Relaxed surfaces of Ti2ZnO (Cmcm)

Miller indices refer to the conventional cell with roughly a = 3.0 Å, b = 16.4 Å, c = 4.2 Å. A slab's termination, or an adsorbate's site, needn't be the most stable one. Unless it was free, the lattice is the bulk crystal's, which may come from another functional.

A (150) slab with OH added as an adsorbate (HO33Ti64Zn32, net moment 2.4 μB), relaxed in r2SCAN with the first 64 atoms held:
130
Lattice="8.1839 0 0 0 22.2306 0 0 0 22.1811" pbc="T T F"
Zn 1.023 9.528 6.143
Zn 5.115 9.528 6.143
Zn 1.023 20.644 6.143
Zn 5.115 20.644 6.143
O 1.023 3.768 6.279
O 5.115 3.768 6.279
O 3.069 5.929 6.25
O 7.161 5.929 6.25
O 1.023 14.884 6.279
O 5.115 14.884 6.279
O 3.069 17.044 6.25
O 7.161 17.044 6.25
Ti 1.023 5.832 6.565
Ti 5.115 5.832 6.565
Ti 3.069 7.91 6.624
Ti 7.161 7.91 6.624
Ti 1.023 16.947 6.565
Ti 5.115 16.947 6.565
Ti 3.069 19.025 6.624
Ti 7.161 19.025 6.624
Ti 1.023 1.766 6.755
Ti 5.115 1.766 6.755
Ti 3.069 3.9 6.771
Ti 7.161 3.9 6.771
Ti 1.023 12.882 6.755
Ti 5.115 12.882 6.755
Ti 3.069 15.016 6.771
Ti 7.161 15.016 6.771
Zn 3.069 10.749 6.862
Zn 7.161 10.749 6.862
Zn 3.069 21.864 6.862
Zn 7.161 21.864 6.862
Zn 1.023 7.801 8.388
Zn 5.115 7.801 8.388
Zn 1.023 18.917 8.388
Zn 5.115 18.917 8.388
Ti 3.069 5.849 8.528
Ti 7.161 5.849 8.528
Ti 3.069 16.964 8.528
Ti 7.161 16.964 8.528
Ti 3.069 1.662 8.609
Ti 7.161 1.662 8.609
Ti 1.023 3.706 8.612
Ti 5.115 3.706 8.612
Ti 3.069 12.777 8.609
Ti 7.161 12.777 8.609
Ti 1.023 14.821 8.612
Ti 5.115 14.821 8.612
Ti 1.023 10.635 8.737
Ti 5.115 10.635 8.737
Ti 1.023 21.75 8.737
Ti 5.115 21.75 8.737
O 1.023 1.617 8.913
O 5.115 1.617 8.913
O 3.069 3.771 8.874
O 7.161 3.771 8.874
O 1.023 12.732 8.913
O 5.115 12.732 8.913
O 3.069 14.887 8.874
O 7.161 14.887 8.874
Zn 3.069 8.837 9.245
Zn 7.161 8.837 9.245
Zn 3.069 19.952 9.245
Zn 7.161 19.952 9.245
Zn 1.022 16.878 10.432
Zn 5.116 16.878 10.432
Zn 1.013 5.751 10.491
Zn 5.124 5.75 10.492
O 3.069 1.876 10.785
O 7.161 1.852 10.76
O 1.023 10.833 10.801
O 5.115 10.833 10.801
O 3.069 12.986 10.766
O 7.161 12.986 10.765
O 1.024 21.945 10.806
O 5.114 21.945 10.806
Ti 7.161 3.942 10.942
Ti 3.068 3.998 10.95
Ti 3.069 15.085 10.943
Ti 7.161 15.084 10.944
Ti 1.023 1.825 11.074
Ti 5.115 1.824 11.073
Zn 3.069 6.898 11.143
Ti 1 8.742 11.144
Ti 5.138 8.742 11.145
Ti 3.069 10.898 11.052
Ti 7.161 10.905 11.074
Ti 1.021 12.943 11.071
Ti 5.117 12.943 11.071
Ti 1.024 19.864 11.149
Ti 5.114 19.864 11.149
Ti 3.069 22.002 11.063
Ti 7.161 21.999 11.064
Zn 7.161 6.818 11.293
Zn 3.069 17.912 11.286
Zn 7.161 17.913 11.289
Zn 0.895 3.858 12.846
Zn 5.242 3.858 12.845
Zn 1.019 14.967 12.821
Zn 5.12 14.967 12.821
Ti 3.07 1.719 12.946
Ti 7.16 1.687 12.913
Ti 1.017 10.694 12.896
Ti 5.122 10.694 12.896
Ti 7.161 12.821 12.927
Ti 3.069 12.853 12.919
Ti 1.022 21.807 12.907
Ti 5.115 21.807 12.907
Ti 1.316 6.668 13.144
Ti 4.821 6.669 13.145
Ti 7.161 8.701 13.129
Ti 3.069 8.824 13.14
Ti 1.03 17.8 13.051
Ti 5.108 17.8 13.051
Ti 3.069 19.877 13.108
Ti 7.161 19.872 13.113
O 0.998 8.678 13.41
O 5.139 8.678 13.411
O 7.161 10.803 13.386
O 3.069 10.859 13.376
O 1.024 19.779 13.428
O 5.114 19.778 13.428
O 3.069 21.941 13.388
O 7.161 21.928 13.408
Zn 7.16 5.385 13.466
Zn 3.069 16.177 13.543
Zn 7.161 16.199 13.537
Zn 3.068 4.491 13.631
O 3.069 7.149 14.361
H 3.068 7.073 15.319

A (150) slab with OH added as an adsorbate (HO33Ti64Zn32, net moment 1.8 μB), relaxed in r2SCAN with the first 64 atoms held:
130
Lattice="8.1839 0 0 0 22.2306 0 0 0 22.1811" pbc="T T F"
Zn 1.023 9.528 6.143
Zn 5.115 9.528 6.143
Zn 1.023 20.644 6.143
Zn 5.115 20.644 6.143
O 1.023 3.768 6.279
O 5.115 3.768 6.279
O 3.069 5.929 6.25
O 7.161 5.929 6.25
O 1.023 14.884 6.279
O 5.115 14.884 6.279
O 3.069 17.044 6.25
O 7.161 17.044 6.25
Ti 1.023 5.832 6.565
Ti 5.115 5.832 6.565
Ti 3.069 7.91 6.624
Ti 7.161 7.91 6.624
Ti 1.023 16.947 6.565
Ti 5.115 16.947 6.565
Ti 3.069 19.025 6.624
Ti 7.161 19.025 6.624
Ti 1.023 1.766 6.755
Ti 5.115 1.766 6.755
Ti 3.069 3.9 6.771
Ti 7.161 3.9 6.771
Ti 1.023 12.882 6.755
Ti 5.115 12.882 6.755
Ti 3.069 15.016 6.771
Ti 7.161 15.016 6.771
Zn 3.069 10.749 6.862
Zn 7.161 10.749 6.862
Zn 3.069 21.864 6.862
Zn 7.161 21.864 6.862
Zn 1.023 7.801 8.388
Zn 5.115 7.801 8.388
Zn 1.023 18.917 8.388
Zn 5.115 18.917 8.388
Ti 3.069 5.849 8.528
Ti 7.161 5.849 8.528
Ti 3.069 16.964 8.528
Ti 7.161 16.964 8.528
Ti 3.069 1.662 8.609
Ti 7.161 1.662 8.609
Ti 1.023 3.706 8.612
Ti 5.115 3.706 8.612
Ti 3.069 12.777 8.609
Ti 7.161 12.777 8.609
Ti 1.023 14.821 8.612
Ti 5.115 14.821 8.612
Ti 1.023 10.635 8.737
Ti 5.115 10.635 8.737
Ti 1.023 21.75 8.737
Ti 5.115 21.75 8.737
O 1.023 1.617 8.913
O 5.115 1.617 8.913
O 3.069 3.771 8.874
O 7.161 3.771 8.874
O 1.023 12.732 8.913
O 5.115 12.732 8.913
O 3.069 14.887 8.874
O 7.161 14.887 8.874
Zn 3.069 8.837 9.245
Zn 7.161 8.837 9.245
Zn 3.069 19.952 9.245
Zn 7.161 19.952 9.245
Zn 1.023 5.736 10.449
Zn 5.115 5.836 10.39
Zn 1.023 16.9 10.424
Zn 5.115 16.878 10.445
O 3.072 1.87 10.81
O 7.158 1.87 10.809
O 1.023 10.835 10.809
O 5.115 10.833 10.808
O 3.069 12.986 10.768
O 7.161 12.986 10.768
O 1.023 21.942 10.831
O 5.115 21.975 10.821
Ti 3.17 3.972 10.939
Ti 7.06 3.972 10.939
Ti 3.058 15.088 10.942
Ti 7.172 15.088 10.942
Ti 1.023 1.811 11.016
Ti 5.115 1.829 11.083
Ti 3.071 10.895 11.068
Ti 7.159 10.895 11.068
Ti 1.023 12.948 11.072
Ti 5.115 12.946 11.076
Ti 1.023 19.851 11.115
Ti 3.073 21.992 11.054
Ti 7.157 21.993 11.055
Ti 1.023 8.753 11.154
Ti 5.115 8.752 11.157
Ti 5.116 19.906 11.154
Zn 3.062 6.805 11.29
Zn 7.168 6.805 11.29
Zn 3.075 17.934 11.282
Zn 7.155 17.934 11.283
Zn 1.022 3.992 12.613
Zn 1.023 14.988 12.823
Zn 5.115 14.994 12.806
Zn 5.115 3.732 12.929
Ti 1.023 10.714 12.907
Ti 5.115 10.699 12.91
Ti 3.069 12.847 12.926
Ti 7.161 12.846 12.926
Ti 5.115 21.919 12.922
Ti 2.824 1.818 13.003
Ti 7.406 1.817 13.003
Ti 1.024 17.857 13.049
Ti 1.023 21.928 12.96
Ti 1.023 6.721 13.073
Ti 5.115 6.66 13.059
Ti 3.074 8.774 13.115
Ti 7.156 8.774 13.116
Ti 5.115 17.857 13.056
Ti 3.058 19.945 13.07
Ti 7.173 19.946 13.071
O 1.023 8.694 13.44
O 5.115 8.659 13.433
O 3.069 10.838 13.398
O 7.161 10.838 13.398
O 5.115 19.843 13.41
O 1.023 19.863 13.407
O 3.111 21.979 13.393
O 7.119 21.979 13.397
Zn 3.079 5.056 13.521
Zn 7.151 5.057 13.521
Zn 3.071 16.221 13.522
Zn 7.159 16.223 13.522
O 1.024 1.344 14.256
H 1.024 1.248 15.217

A (150) slab with OH added as an adsorbate (HO33Ti64Zn32, net moment 1.7 μB), relaxed in r2SCAN with the first 64 atoms held:
130
Lattice="8.1839 0 0 0 22.2306 0 0 0 22.1811" pbc="T T F"
Zn 1.023 9.528 6.143
Zn 5.115 9.528 6.143
Zn 1.023 20.644 6.143
Zn 5.115 20.644 6.143
O 1.023 3.768 6.279
O 5.115 3.768 6.279
O 3.069 5.929 6.25
O 7.161 5.929 6.25
O 1.023 14.884 6.279
O 5.115 14.884 6.279
O 3.069 17.044 6.25
O 7.161 17.044 6.25
Ti 1.023 5.832 6.565
Ti 5.115 5.832 6.565
Ti 3.069 7.91 6.624
Ti 7.161 7.91 6.624
Ti 1.023 16.947 6.565
Ti 5.115 16.947 6.565
Ti 3.069 19.025 6.624
Ti 7.161 19.025 6.624
Ti 1.023 1.766 6.755
Ti 5.115 1.766 6.755
Ti 3.069 3.9 6.771
Ti 7.161 3.9 6.771
Ti 1.023 12.882 6.755
Ti 5.115 12.882 6.755
Ti 3.069 15.016 6.771
Ti 7.161 15.016 6.771
Zn 3.069 10.749 6.862
Zn 7.161 10.749 6.862
Zn 3.069 21.864 6.862
Zn 7.161 21.864 6.862
Zn 1.023 7.801 8.388
Zn 5.115 7.801 8.388
Zn 1.023 18.917 8.388
Zn 5.115 18.917 8.388
Ti 3.069 5.849 8.528
Ti 7.161 5.849 8.528
Ti 3.069 16.964 8.528
Ti 7.161 16.964 8.528
Ti 3.069 1.662 8.609
Ti 7.161 1.662 8.609
Ti 1.023 3.706 8.612
Ti 5.115 3.706 8.612
Ti 3.069 12.777 8.609
Ti 7.161 12.777 8.609
Ti 1.023 14.821 8.612
Ti 5.115 14.821 8.612
Ti 1.023 10.635 8.737
Ti 5.115 10.635 8.737
Ti 1.023 21.75 8.737
Ti 5.115 21.75 8.737
O 1.023 1.617 8.913
O 5.115 1.617 8.913
O 3.069 3.771 8.874
O 7.161 3.771 8.874
O 1.023 12.732 8.913
O 5.115 12.732 8.913
O 3.069 14.887 8.874
O 7.161 14.887 8.874
Zn 3.069 8.837 9.245
Zn 7.161 8.837 9.245
Zn 3.069 19.952 9.245
Zn 7.161 19.952 9.245
Zn 1.022 5.777 10.447
Zn 5.103 5.791 10.448
Zn 5.128 16.911 10.422
Zn 1.032 16.86 10.453
O 3.07 1.878 10.769
O 7.161 1.877 10.769
O 5.113 10.869 10.807
O 3.069 13.001 10.775
O 7.154 12.954 10.845
O 1.026 21.956 10.808
O 5.117 21.956 10.808
Ti 3.072 3.979 10.94
Ti 7.149 3.98 10.94
O 1.017 10.862 10.858
Ti 3.13 15.102 10.93
Ti 7.137 15.086 10.949
Ti 7.164 10.8 10.998
Ti 3.051 10.913 10.977
Ti 1.023 1.838 11.074
Ti 5.115 1.837 11.078
Ti 1.057 8.781 11.131
Ti 5.052 8.797 11.138
Ti 1.022 12.937 11.082
Ti 5.109 12.953 11.079
Ti 3.073 22.017 11.069
Ti 7.163 22.017 11.069
Ti 1.028 19.876 11.155
Ti 5.124 19.877 11.157
Zn 3.054 6.845 11.315
Zn 7.153 6.848 11.265
Zn 3.078 17.931 11.283
Zn 7.177 17.921 11.295
Zn 1.054 15.056 12.715
Zn 1.016 3.899 12.805
Zn 5.104 3.895 12.816
Ti 3.065 1.74 12.927
Ti 7.167 1.735 12.926
Ti 5.052 10.814 12.906
Ti 3.123 12.871 12.931
Zn 5.161 14.949 12.861
Ti 1.028 21.83 12.909
Ti 5.121 21.826 12.912
Ti 7.153 8.867 13.009
Ti 7.304 12.965 13.042
Ti 0.994 6.803 13.065
Ti 5.108 6.77 13.059
Ti 3.022 8.929 13.143
Ti 1.022 10.969 13.108
Ti 1.058 17.825 13.064
Ti 5.119 17.808 13.057
Ti 3.082 19.901 13.11
Ti 7.169 19.89 13.118
O 7.064 10.899 13.185
O 0.988 8.836 13.394
O 5.097 8.75 13.381
O 1.036 19.802 13.435
O 5.122 19.794 13.433
O 3.074 21.964 13.397
O 7.167 21.956 13.399
Zn 3.051 5.134 13.516
Zn 7.152 5.12 13.516
Zn 3.098 16.169 13.536
Zn 7.187 16.239 13.528
O 3.096 10.948 13.655
O 0.377 12.315 14.54
H 0.922 12.965 14.995
